Relaxed structures from a DFT study of a Si dangling bond (backed by one Ge, one O and one Si) near the interface of HfO2/SiO2 on Si0.75Ge0.25(001) strained to Si

They can include metastable forms and reference structures, such as a clean host or a free molecule. Learned potentials proposed many of the starting structures, and made any amorphous part.

A reaction's end (Ge22H4Hf33O130Si100), relaxed in r2SCAN:
289
Lattice="10.8885 0 0 0 10.8885 0 1.0626 -0.3853 38.1647" pbc="T T T"
O 2.835 2.761 0.062
O 8.302 8.133 0.112
Si 4.041 3.857 0.228
Si 9.468 9.267 0.206
Si 1.587 1.745 0.327
Si 1.99 7.055 0.3
Si 4.058 9.385 0.284
Si 7.197 6.979 0.403
Si 7.493 1.799 0.493
Si 9.131 3.568 0.488
Ge 2.815 0.053 1.545
Si 0.233 8.134 1.505
Si 8.502 0.046 1.64
Si 5.666 2.768 1.613
Si 3.059 5.5 1.642
Ge 5.578 8.177 1.631
Ge 8.291 5.387 1.734
Ge 0.058 2.75 1.762
Si 4.281 1.371 2.944
Ge 1.545 4.205 3.001
Si 9.794 6.787 2.966
Si 1.507 9.519 2.976
Ge 7.007 9.609 2.975
Si 6.904 4.089 3.138
Si 4.324 6.803 3.114
Si 9.755 1.291 3.177
Si 5.599 0.037 4.379
Ge 2.919 2.731 4.364
Si 8.333 2.711 4.432
Si 0.187 5.504 4.436
Si 2.898 8.195 4.375
Ge 8.389 8.156 4.355
Si 5.637 5.469 4.52
Si 0.244 10.841 4.476
Si 1.574 1.364 5.812
Si 6.961 1.366 5.759
Si 4.244 4.102 5.792
Si 9.72 4.095 5.787
Si 1.548 6.849 5.759
Si 7.027 6.828 5.832
Si 4.271 9.545 5.776
Si 9.726 9.517 5.782
Ge 8.339 0 7.144
Si 2.95 0.038 7.177
Ge 5.598 2.716 7.154
Si 11.083 2.731 7.168
Ge 2.884 5.476 7.166
Si 8.395 5.472 7.182
Ge 11.053 8.144 7.178
Si 5.641 8.191 7.175
Si 9.72 1.369 8.532
Si 4.293 6.814 8.547
Si 4.276 1.371 8.597
Si 1.527 4.101 8.564
Ge 6.983 4.12 8.552
Si 9.708 6.799 8.614
Si 6.991 9.534 8.573
Ge 1.551 9.563 8.553
Si 5.672 0.029 9.946
Si 11.018 0.003 9.92
Si 2.933 2.787 9.92
Ge 8.347 2.7 9.958
Si 11.079 5.445 9.966
Si 5.603 5.465 9.95
Ge 2.939 8.162 9.963
Si 8.341 8.185 9.959
Si 1.527 1.395 11.152
Si 9.685 4.109 11.302
Si 6.957 6.821 11.29
Si 4.346 9.557 11.291
Si 6.986 1.348 11.408
Si 4.289 4.111 11.382
Si 1.547 6.798 11.35
Si 9.681 9.547 11.371
Ge 2.929 0.092 12.521
Ge 11.068 2.688 12.576
Si 2.939 5.501 12.739
Ge 8.318 5.485 12.695
Ge 5.656 8.189 12.75
Si 11.057 8.159 12.695
Si 8.323 -0.009 12.815
Si 5.649 2.73 12.785
Si 1.608 9.575 13.891
Ge 1.474 4.14 13.984
Si 4.256 1.326 14.081
Si 9.748 1.357 14.078
Si 9.794 6.754 14.089
Si 6.986 4.107 14.176
Si 4.218 6.898 14.189
Ge 7.013 9.524 14.347
Si 2.607 2.51 15.227
Si 0.517 0.191 15.287
Si 8.744 3.032 15.361
Si 5.843 5.772 15.45
Si 3.233 8.748 15.355
Si 5.023 10.408 15.413
Si 11.029 5.359 15.534
Si 8.271 7.805 15.543
O 1.568 1.349 15.78
O 9.812 4.153 15.886
O 7.069 6.761 15.919
O 3.102 3.246 16.601
O 8.184 2.216 16.685
O 11.147 10.25 16.735
H 5.254 -0.055 16.826
O 5.107 5.442 16.88
O 2.431 8.637 16.87
O 8.96 8.066 17.074
Si 1.302 9.457 17.661
Si 2.631 3.363 18.131
O 6.521 3.632 18.078
Si 7.868 2.742 18.171
O 1.098 3.93 18.281
Si 5.322 4.694 18.279
O 10.069 5.908 18.255
Si 9.654 7.439 18.36
O 11.133 8.384 18.608
O 9.249 3.449 18.715
O 2.724 1.894 18.8
O 3.851 4.217 18.809
Si 10.542 4.448 18.838
O 1.933 10.267 18.899
O 7.392 1.545 19.136
O 5.928 5.635 19.465
H 11.231 8.583 19.575
Si 2.084 0.778 19.74
O 8.885 7.714 19.774
O 0.585 1.285 20.111
O 6.651 10.084 20.139
Si 7.513 0.567 20.395
O 10.775 4.717 20.411
O 9.117 0.277 20.521
Si 6.407 5.229 20.957
O 2.936 0.534 21.081
Si 10.349 1.034 21.216
O 7.856 4.577 21.224
Si 9.204 7.998 21.358
Hf 6.032 8.827 21.496
O 10.503 8.876 21.46
O 5.328 4.182 21.609
O 6.437 6.704 21.672
O 7.103 1.191 21.822
O 3.282 5.746 21.813
Hf 9.73 4.46 21.992
O 4.177 8.232 22.032
O 10.018 2.412 22.071
O 9.352 6.613 22.246
O 7.929 8.642 22.221
O 2.9 3.123 22.336
O 1.588 7.684 22.26
Si 3.924 4.36 22.357
O 10.891 0.203 22.503
Si 3.05 7.174 22.515
O 5.371 10.302 22.744
Hf 3.179 1.024 22.982
Hf 0.696 9.203 23.216
O 11.305 4.814 23.3
O 2.546 9.933 23.448
Hf 7.604 6.641 23.5
Hf 6.591 0.849 23.713
O 1.56 1.789 23.826
O 4.932 1.976 23.764
O 3.849 4.607 24.01
O 6.487 5.02 23.973
Hf 10.422 1.508 24.135
O 8.872 4.868 24.104
O 8.408 1.983 24.172
O 3.362 7.206 24.189
O 5.897 7.627 24.19
Hf 1.85 3.808 24.315
Hf 4.442 9.188 24.284
O 11.477 7.815 24.763
Hf 10.441 6.025 24.891
O 10.644 10.572 24.897
O 8.746 7.454 24.952
Hf 5.053 5.925 25.139
O 6.223 10.142 25.052
O 3.714 0.331 25.181
Hf 7.508 3.607 25.171
O 11.014 3.058 25.405
O 1.394 5.47 25.613
O 6.595 1.663 25.723
Hf 4.56 2.195 25.895
O 2.721 2.982 26.028
O 5.594 4.009 26.074
Hf 2.161 7.306 26.154
O 3.721 8.764 26.178
O 6.712 6.259 26.475
O 3.767 6.023 26.655
O 8.598 9.759 26.686
O 9.809 5.989 26.765
Hf 6.81 -0.26 26.928
Hf 10.519 10.4 26.946
O 1.457 0.759 26.993
Hf 8.303 7.579 26.95
O 1.28 9.097 27.01
O 8.006 3.75 27.058
Hf 3.016 10.459 27.054
O 9.924 1.439 27.174
Hf 0.942 2.698 27.31
O 4.697 0.851 27.494
O 6.493 8.793 27.711
Hf 6.518 4.901 28.05
O 1.949 6.889 28.214
O 9.974 7.939 28.178
O 10.398 3.899 28.349
O 7.273 1.116 28.354
Hf 8.884 2.479 28.533
O 2.257 3.769 28.455
O 4.918 3.633 28.582
Hf 3.378 5.458 28.64
O 8.03 6.161 28.7
Hf 9.963 5.838 28.91
O 5.228 6.362 28.998
O 2.772 9.711 29.008
O 10.629 10.322 29.026
Hf 0.839 8.497 29.132
Hf 5.606 1.862 29.37
O 0.928 1.854 29.488
Hf 5.762 8.308 29.546
O 7.308 3.459 29.554
O 5.412 10.468 29.812
O 3.731 1.492 30.037
Hf 2.359 2.955 30.349
O 11.08 6.92 30.26
O 9.289 1.87 30.422
O 2.904 5.094 30.521
O 7.38 8.185 30.517
Hf 10.906 0.476 30.74
Hf 3.605 10.347 30.671
O 9.544 4.657 30.878
O 4.392 8.452 31.031
O 0.927 9.346 31.037
O 5.852 2.496 31.387
Hf 7.936 3.234 31.553
O 1.95 0.845 31.744
O 1.054 3.673 31.798
Si 10.577 4.491 32.103
Si 7.711 8.385 32.087
O 3.503 3.366 32.212
O 7.069 4.917 32.213
O 9.174 7.822 32.342
Hf 11.167 7.857 32.304
O 9.881 0.076 32.422
O 2.392 7.198 32.409
O 7.465 9.933 32.455
Hf 2.516 5.17 32.614
Si 4.832 2.589 32.666
O 7.805 1.685 32.764
O 11.236 5.8 32.769
O 3.21 9.824 32.843
O 6.496 7.575 32.899
O 4.263 1.101 33.021
Si 8.407 0.228 33.071
Si 2.748 0.463 33.138
O 4.718 5.929 33.08
Hf 4.05 7.937 33.12
O 9.745 3.574 33.193
Si 6.369 5.921 33.236
O 5.437 3.309 33.996
O 11.186 8.713 34.084
O 1.918 0.768 34.449
O 2.437 5.175 34.568
O 7.177 5.821 34.646
O 8.256 0.048 34.691
Si 9.968 3.419 34.864
O 3.408 7.584 34.964
O 11.498 2.871 35.187
O 8.773 2.489 35.388
O 9.628 4.9 35.396
O 9.248 7.454 35.378
O 3.478 2.528 35.458
Si 5.106 2.783 35.528
Si 10.745 8.124 35.519
O 6.182 1.546 35.645
Si 1.946 1.948 35.577
Si 8.479 6.045 35.609
Si 2.429 6.423 35.599
Si 7.795 1.222 35.706
O 11.807 6.953 35.855
O 5.439 3.774 36.778
O 10.809 9.192 36.767
O 1.848 1.259 37.034
O 2.831 5.852 37.065
O 7.865 5.968 37.106
O 8.118 0.762 37.206
H 5.77 9.573 37.239
H 10.681 3.61 37.325
O 4.007 7.902 37.963

A reaction's end (Ge22H4Hf33O130Si100), relaxed in r2SCAN:
289
Lattice="10.8885 0 0 0 10.8885 0 1.0626 -0.3853 38.1647" pbc="T T T"
O 2.843 2.768 0.076
O 8.312 8.137 0.125
Si 4.049 3.865 0.223
Si 9.477 9.273 0.202
Si 1.595 1.752 0.328
Si 1.999 7.061 0.295
Si 4.07 9.392 0.279
Si 7.205 6.983 0.402
Si 7.503 1.805 0.488
Si 9.143 3.574 0.485
Ge 2.827 0.059 1.54
Si 0.244 8.141 1.5
Si 8.515 0.054 1.635
Si 5.677 2.776 1.608
Si 3.071 5.509 1.638
Ge 5.588 8.184 1.628
Ge 8.303 5.392 1.732
Ge 0.067 2.757 1.764
Si 4.294 1.378 2.937
Ge 1.558 4.214 2.995
Si 9.808 6.792 2.96
Si 1.52 9.524 2.97
Ge 7.02 9.616 2.968
Si 6.917 4.093 3.134
Si 4.336 6.809 3.109
Si 9.766 1.296 3.173
Ge 8.403 8.162 4.346
Si 5.613 0.044 4.371
Ge 2.932 2.739 4.355
Si 8.346 2.715 4.426
Si 0.203 5.51 4.432
Si 2.912 8.202 4.369
Si 0.258 -0.042 4.468
Si 5.651 5.475 4.512
Si 1.588 1.371 5.801
Si 6.975 1.37 5.753
Si 4.257 4.108 5.782
Si 9.738 4.096 5.777
Si 7.042 6.833 5.822
Si 1.565 6.856 5.754
Si 9.741 9.521 5.772
Si 4.286 9.55 5.767
Ge 8.356 0.004 7.134
Ge 5.609 2.72 7.143
Si 2.965 0.045 7.161
Si 0.211 2.735 7.161
Ge 2.905 5.483 7.159
Si 8.413 5.474 7.165
Si 5.657 8.196 7.164
Ge 11.069 8.152 7.17
Si 9.736 1.369 8.525
Ge 7 4.123 8.533
Si 4.313 6.821 8.542
Ge 1.569 9.575 8.541
Si 4.288 1.373 8.585
Si 1.547 4.107 8.552
Si 9.725 6.798 8.596
Si 7.01 9.537 8.56
Si 5.686 0.029 9.928
Si 11.038 0.007 9.916
Ge 8.355 2.7 9.942
Si 2.949 2.793 9.91
Si 5.634 5.47 9.936
Si 8.361 8.179 9.939
Si 11.099 5.452 9.951
Ge 2.958 8.178 9.95
Si 1.543 1.407 11.148
Si 9.7 4.109 11.275
Si 1.565 6.813 11.332
Si 6.98 6.829 11.285
Si 4.369 9.562 11.283
Si 6.996 1.342 11.39
Si 4.323 4.113 11.359
Si 9.701 9.529 11.351
Ge 2.955 0.106 12.505
Ge 11.056 2.687 12.566
Si 2.986 5.53 12.691
Ge 8.354 5.487 12.679
Ge 5.677 8.189 12.745
Si 11.086 8.167 12.703
Si 8.319 -0.049 12.773
Si 5.666 2.724 12.777
Ge 1.518 4.154 13.903
Si 1.648 9.595 13.881
Si 9.752 1.285 14.031
Si 4.268 1.332 14.085
Si 9.78 6.776 14.104
Si 6.999 4.133 14.154
Si 4.232 6.91 14.182
Ge 7.035 9.511 14.346
Si 2.611 2.542 15.204
Si 0.539 0.181 15.294
Si 8.664 2.899 15.289
Si 3.259 8.768 15.361
Si 5.055 10.417 15.401
Si 11.255 5.545 15.452
Si 5.838 5.771 15.454
Si 8.275 7.814 15.609
O 1.489 1.45 15.724
O 9.952 3.948 15.856
O 7.062 6.756 15.899
H 10.556 3.396 16.382
O 3.057 3.293 16.578
O 8.155 2.177 16.666
O 11.201 10.265 16.713
H 5.299 -0.042 16.81
O 2.485 8.665 16.838
O 5.109 5.408 16.869
O 8.908 8.07 17.114
Si 1.278 9.366 17.685
O 6.447 3.538 18.048
Si 2.577 3.374 18.116
Si 7.834 2.713 18.166
O 1.019 3.926 18.208
O 10.021 5.909 18.203
Si 5.292 4.652 18.275
Si 9.787 7.507 18.361
O 11.216 8.262 18.392
O 9.213 3.469 18.635
O 2.674 1.905 18.757
O 3.797 4.231 18.789
Si 10.488 4.491 18.842
O 1.958 10.267 18.848
O 7.446 1.5 19.132
O 5.935 5.565 19.449
Si 2.058 0.756 19.694
O 8.996 7.755 19.79
O 11.443 1.275 20.057
O 6.655 10.071 20.145
Si 7.523 0.543 20.42
O 10.739 4.701 20.407
O 9.118 0.251 20.607
O 2.92 0.569 21.043
Si 6.379 5.179 20.962
Si 10.381 1.025 21.224
O 7.824 4.517 21.226
Si 9.185 7.988 21.386
Hf 5.989 8.793 21.471
O 5.276 4.147 21.595
O 6.378 6.651 21.667
O 7.065 1.211 21.809
O 3.244 5.748 21.824
O 10.355 8.946 21.76
Hf 9.7 4.451 22.009
O 4.139 8.222 22.043
O 10.018 2.407 22.071
O 9.306 6.571 22.23
O 7.845 8.566 22.217
O 2.843 3.133 22.331
O 1.54 7.687 22.314
Si 3.881 4.356 22.353
O 11.039 0.272 22.503
Si 3.005 7.176 22.531
O 5.385 10.269 22.737
Hf 3.139 1.025 22.954
O 11.284 4.808 23.311
Hf 0.686 9.224 23.291
Hf 7.573 6.634 23.494
O 2.578 9.945 23.452
Hf 6.57 0.841 23.698
O 4.895 1.95 23.746
O 1.581 1.805 23.899
O 3.833 4.592 24.011
O 6.464 5.002 23.977
Hf 10.427 1.528 24.127
O 8.853 4.855 24.107
O 8.4 1.972 24.17
O 3.339 7.198 24.207
O 5.872 7.608 24.2
Hf 1.838 3.819 24.336
Hf 4.43 9.185 24.287
O 11.455 7.816 24.825
Hf 10.423 6.022 24.899
O 8.724 7.442 24.948
O 10.628 10.588 24.897
Hf 5.032 5.914 25.143
O 6.212 10.138 25.053
O 3.708 0.328 25.218
Hf 7.493 3.597 25.173
O 10.99 3.066 25.42
O 1.373 5.47 25.631
O 6.572 1.662 25.707
Hf 4.534 2.188 25.884
O 2.709 3.001 26.06
O 5.58 4.002 26.087
Hf 2.15 7.306 26.172
O 3.709 8.763 26.19
O 6.693 6.26 26.481
O 3.754 6.013 26.668
O 8.594 9.757 26.683
O 9.78 5.981 26.771
Hf 6.809 -0.258 26.919
Hf 8.29 7.575 26.945
O 1.447 0.764 27.007
O 1.273 9.108 27.029
Hf 10.513 10.406 26.952
O 7.989 3.746 27.064
Hf 3.011 10.462 27.065
O 9.915 1.44 27.19
Hf 0.931 2.703 27.318
O 4.684 0.875 27.512
O 6.486 8.802 27.715
Hf 6.502 4.904 28.051
O 1.939 6.892 28.231
O 9.966 7.933 28.179
O 7.259 1.12 28.35
O 10.382 3.901 28.361
Hf 8.869 2.482 28.536
O 2.234 3.778 28.478
O 4.898 3.653 28.608
Hf 3.371 5.458 28.652
O 8.014 6.161 28.707
Hf 9.946 5.841 28.912
O 5.217 6.374 29.006
O 2.762 9.71 29.026
O 10.611 10.321 29.034
Hf 0.826 8.499 29.138
Hf 5.591 1.868 29.363
O 0.916 1.854 29.504
Hf 5.758 8.314 29.548
O 7.292 3.457 29.56
O 5.403 10.471 29.817
O 3.721 1.494 30.052
O 11.061 6.923 30.272
O 9.27 1.869 30.43
Hf 2.348 2.955 30.358
O 2.898 5.098 30.538
O 7.375 8.191 30.524
Hf 10.892 0.477 30.744
Hf 3.6 10.349 30.678
O 9.529 4.655 30.891
O 4.393 8.456 31.044
O 0.909 9.348 31.045
O 5.842 2.494 31.393
Hf 7.92 3.231 31.552
O 1.939 0.844 31.757
O 1.044 3.675 31.808
Si 10.566 4.491 32.11
Si 7.701 8.391 32.094
O 3.491 3.365 32.228
O 7.063 4.917 32.224
Hf 11.154 7.855 32.301
O 9.871 0.081 32.433
O 2.382 7.198 32.416
O 9.162 7.829 32.36
O 7.452 9.939 32.465
Hf 2.503 5.17 32.616
Si 4.823 2.588 32.67
O 7.794 1.692 32.783
O 11.223 5.8 32.779
O 6.488 7.578 32.908
O 3.202 9.824 32.855
O 4.254 1.102 33.037
Si 8.397 0.232 33.077
Si 2.74 0.463 33.145
O 4.713 5.929 33.093
Hf 4.043 7.937 33.117
O 9.741 3.573 33.206
Si 6.363 5.924 33.241
O 5.433 3.308 34.001
O 11.187 8.711 34.089
O 1.915 0.769 34.462
O 2.428 5.176 34.577
O 8.25 0.049 34.7
O 7.174 5.825 34.653
Si 9.965 3.421 34.87
O 3.404 7.589 34.972
O 11.494 2.873 35.202
O 8.774 2.492 35.408
O 9.626 4.901 35.409
O 9.248 7.457 35.391
O 3.476 2.533 35.475
Si 5.103 2.786 35.529
Si 10.747 8.125 35.52
Si 1.944 1.953 35.581
Si 8.478 6.048 35.61
Si 2.426 6.427 35.599
Si 7.792 1.224 35.71
O 6.18 1.551 35.661
O 11.807 6.958 35.876
O 5.44 3.781 36.779
O 10.809 9.2 36.767
O 1.849 1.264 37.044
O 2.836 5.855 37.067
O 7.865 5.972 37.112
O 8.116 0.761 37.213
H 5.785 9.579 37.236
H 10.703 3.624 37.331
O 4.018 7.908 37.966

A reaction's end (Ge22H4Hf33O130Si100), relaxed in r2SCAN:
289
Lattice="10.8885 0 0 0 10.8885 0 1.0626 -0.3853 38.1647" pbc="T T T"
O 2.842 2.768 0.081
O 8.31 8.139 0.129
Si 4.048 3.865 0.224
Si 9.476 9.274 0.202
Si 1.593 1.752 0.329
Si 1.998 7.061 0.295
Si 4.069 9.393 0.281
Si 7.204 6.983 0.403
Si 7.502 1.805 0.488
Si 9.142 3.575 0.487
Ge 2.826 0.06 1.543
Si 0.243 8.141 1.501
Si 8.514 0.054 1.636
Si 5.676 2.777 1.609
Si 3.07 5.509 1.639
Ge 5.587 8.184 1.63
Ge 8.302 5.393 1.735
Ge 0.066 2.757 1.766
Si 4.293 1.378 2.939
Ge 1.556 4.214 2.997
Si 9.807 6.793 2.963
Si 1.518 9.525 2.971
Ge 7.018 9.617 2.97
Si 6.914 4.094 3.135
Si 4.334 6.809 3.111
Si 9.765 1.296 3.176
Ge 8.401 8.163 4.348
Si 5.612 0.044 4.374
Ge 2.93 2.739 4.358
Si 8.344 2.716 4.428
Si 0.201 5.51 4.435
Si 2.91 8.203 4.37
Si 0.257 -0.043 4.47
Si 5.649 5.475 4.514
Si 1.587 1.37 5.804
Si 6.974 1.37 5.755
Si 4.256 4.108 5.786
Si 9.732 4.099 5.78
Si 7.04 6.833 5.824
Si 1.565 6.856 5.757
Si 9.739 9.522 5.776
Si 4.284 9.551 5.769
Ge 8.354 0.006 7.138
Ge 5.609 2.72 7.146
Si 2.964 0.045 7.166
Si 0.207 2.735 7.16
Ge 2.904 5.484 7.163
Si 8.408 5.475 7.172
Si 5.655 8.197 7.166
Ge 11.067 8.15 7.172
Si 9.734 1.373 8.527
Si 1.54 4.107 8.55
Ge 6.996 4.123 8.542
Si 4.314 6.822 8.546
Ge 1.567 9.57 8.543
Si 4.29 1.373 8.588
Si 9.721 6.801 8.601
Si 7.006 9.538 8.563
Si 5.687 0.03 9.935
Si 11.034 0.004 9.912
Si 2.944 2.795 9.903
Si 5.629 5.471 9.947
Si 8.357 8.185 9.945
Ge 8.355 2.702 9.951
Si 11.092 5.449 9.951
Ge 2.959 8.177 9.957
Si 1.549 1.398 11.136
Si 9.698 4.114 11.288
Si 1.558 6.807 11.329
Si 6.982 6.83 11.292
Si 4.369 9.563 11.291
Si 6.997 1.344 11.399
Si 4.306 4.115 11.36
Si 9.692 9.545 11.355
Ge 2.953 0.107 12.512
Ge 11.052 2.659 12.551
Si 2.972 5.533 12.707
Ge 8.329 5.474 12.698
Si 11.091 8.18 12.685
Si 8.332 -0.024 12.802
Si 5.656 2.731 12.766
Ge 5.677 8.19 12.753
Ge 1.558 4.072 13.892
Si 1.641 9.594 13.88
Si 4.282 1.329 14.082
Si 9.763 1.318 14.071
Si 9.739 6.848 14.084
Si 6.979 4.1 14.167
Si 4.231 6.909 14.191
Ge 7.029 9.522 14.355
Si 2.635 2.5 15.237
Si 10.913 5.21 15.24
Si 0.54 0.173 15.305
Si 8.706 2.965 15.329
Si 3.251 8.766 15.359
Si 5.048 10.415 15.407
Si 5.833 5.755 15.454
Si 8.247 7.83 15.632
O 1.563 1.372 15.749
O 9.812 4.099 15.808
O 7.057 6.747 15.894
H 0.793 5.821 16.346
O 3.063 3.3 16.584
O 8.17 2.189 16.666
O 11.18 10.24 16.711
H 5.286 -0.041 16.815
O 2.465 8.642 16.829
O 5.109 5.405 16.874
O 8.893 8.07 17.129
Si 1.266 9.357 17.685
Si 2.59 3.374 18.128
O 6.469 3.545 18.052
Si 7.854 2.71 18.165
O 1.063 3.966 18.238
O 10.027 5.901 18.166
Si 5.309 4.648 18.28
Si 9.78 7.491 18.368
O 11.212 8.244 18.387
O 9.221 3.459 18.659
O 2.681 1.895 18.75
O 3.822 4.215 18.799
Si 10.498 4.481 18.813
O 1.954 10.259 18.84
O 7.444 1.493 19.124
O 5.944 5.573 19.45
Si 2.059 0.75 19.687
O 8.997 7.731 19.797
O 0.558 1.27 20.05
O 6.659 10.065 20.143
Si 7.524 0.54 20.413
O 10.725 4.726 20.385
O 9.12 0.249 20.602
O 2.92 0.56 21.037
Si 6.382 5.182 20.964
Si 10.383 1.025 21.217
O 7.826 4.524 21.235
Si 9.19 7.984 21.391
Hf 5.992 8.792 21.473
O 5.279 4.149 21.593
O 6.379 6.653 21.67
O 10.361 8.946 21.749
O 7.066 1.206 21.804
O 3.245 5.747 21.822
Hf 9.711 4.455 21.99
O 4.141 8.22 22.041
O 10.023 2.409 22.061
O 9.317 6.572 22.243
O 7.85 8.565 22.218
O 2.847 3.131 22.324
Si 3.883 4.355 22.349
O 1.543 7.687 22.311
O 11.038 0.272 22.497
Si 3.007 7.175 22.529
O 5.385 10.269 22.736
Hf 3.142 1.023 22.946
O 11.286 4.804 23.306
Hf 0.687 9.225 23.286
O 2.579 9.944 23.45
Hf 7.575 6.627 23.494
Hf 6.572 0.84 23.693
O 4.896 1.948 23.742
O 1.585 1.803 23.893
O 3.834 4.589 24.007
O 6.463 4.998 23.978
Hf 10.429 1.529 24.118
O 8.853 4.854 24.11
O 8.402 1.971 24.165
O 3.34 7.196 24.205
O 5.873 7.605 24.201
Hf 1.84 3.818 24.332
Hf 4.432 9.184 24.286
O 11.456 7.818 24.82
Hf 10.423 6.022 24.893
O 8.724 7.442 24.948
O 10.63 10.591 24.893
Hf 5.032 5.912 25.142
O 6.215 10.137 25.05
O 3.71 0.325 25.217
Hf 7.496 3.596 25.171
O 10.993 3.062 25.417
O 1.373 5.469 25.626
O 6.574 1.661 25.704
Hf 4.535 2.187 25.879
O 2.71 3 26.058
O 5.581 4 26.089
Hf 2.149 7.305 26.169
O 3.709 8.761 26.189
O 6.693 6.26 26.481
O 3.753 6.011 26.666
O 8.597 9.757 26.681
O 9.783 5.983 26.767
Hf 6.812 -0.257 26.915
Hf 8.291 7.574 26.943
Hf 10.515 10.408 26.948
O 1.449 0.763 27.008
O 1.274 9.108 27.027
O 7.989 3.745 27.064
Hf 3.013 10.462 27.063
O 9.918 1.441 27.191
Hf 0.932 2.703 27.315
O 4.685 0.878 27.511
O 6.487 8.804 27.715
Hf 6.503 4.903 28.049
O 1.937 6.89 28.229
O 9.966 7.933 28.179
O 7.26 1.121 28.349
O 10.383 3.901 28.359
Hf 8.87 2.483 28.535
O 2.235 3.777 28.477
O 4.898 3.656 28.611
Hf 3.372 5.458 28.651
O 8.016 6.16 28.706
Hf 9.948 5.842 28.909
O 5.217 6.376 29.005
O 2.764 9.707 29.025
O 10.613 10.321 29.032
Hf 0.827 8.499 29.136
Hf 5.591 1.868 29.361
O 0.916 1.854 29.505
Hf 5.758 8.315 29.546
O 7.292 3.457 29.56
O 5.403 10.471 29.817
O 3.722 1.494 30.053
O 11.061 6.924 30.272
O 9.27 1.867 30.43
Hf 2.349 2.956 30.358
O 2.897 5.099 30.538
O 7.375 8.191 30.524
Hf 10.892 0.477 30.742
Hf 3.6 10.349 30.677
O 9.529 4.654 30.892
O 4.395 8.456 31.046
O 0.911 9.348 31.045
O 5.843 2.492 31.394
Hf 7.921 3.23 31.551
O 1.939 0.844 31.758
O 1.046 3.675 31.809
Si 10.567 4.491 32.111
Si 7.702 8.391 32.093
O 3.493 3.367 32.227
O 7.064 4.916 32.225
Hf 11.155 7.855 32.299
O 9.872 0.081 32.434
O 2.383 7.199 32.416
O 9.162 7.83 32.36
O 7.453 9.939 32.465
Hf 2.503 5.17 32.615
Si 4.824 2.588 32.67
O 7.796 1.693 32.785
O 11.224 5.8 32.779
O 6.489 7.578 32.909
O 3.203 9.824 32.856
O 4.254 1.104 33.04
Si 8.399 0.233 33.077
Si 2.74 0.463 33.146
O 4.714 5.929 33.094
Hf 4.044 7.938 33.116
O 9.743 3.573 33.209
Si 6.364 5.925 33.241
O 5.432 3.308 34.002
O 11.188 8.71 34.089
O 1.915 0.769 34.463
O 2.428 5.176 34.577
O 8.252 0.049 34.7
O 7.174 5.825 34.655
Si 9.966 3.421 34.871
O 3.405 7.59 34.973
O 11.495 2.873 35.206
O 8.775 2.493 35.41
O 9.627 4.901 35.412
O 9.249 7.457 35.394
O 3.477 2.533 35.479
Si 5.104 2.786 35.529
Si 10.748 8.125 35.52
Si 1.944 1.952 35.582
Si 8.478 6.048 35.611
Si 2.428 6.428 35.598
Si 7.793 1.225 35.71
O 6.181 1.552 35.663
O 11.809 6.959 35.879
O 5.439 3.781 36.781
O 10.809 9.2 36.769
O 1.849 1.264 37.046
O 2.838 5.855 37.068
O 7.866 5.972 37.114
O 8.116 0.761 37.214
H 5.784 9.581 37.239
H 10.704 3.627 37.334
O 4.016 7.91 37.97
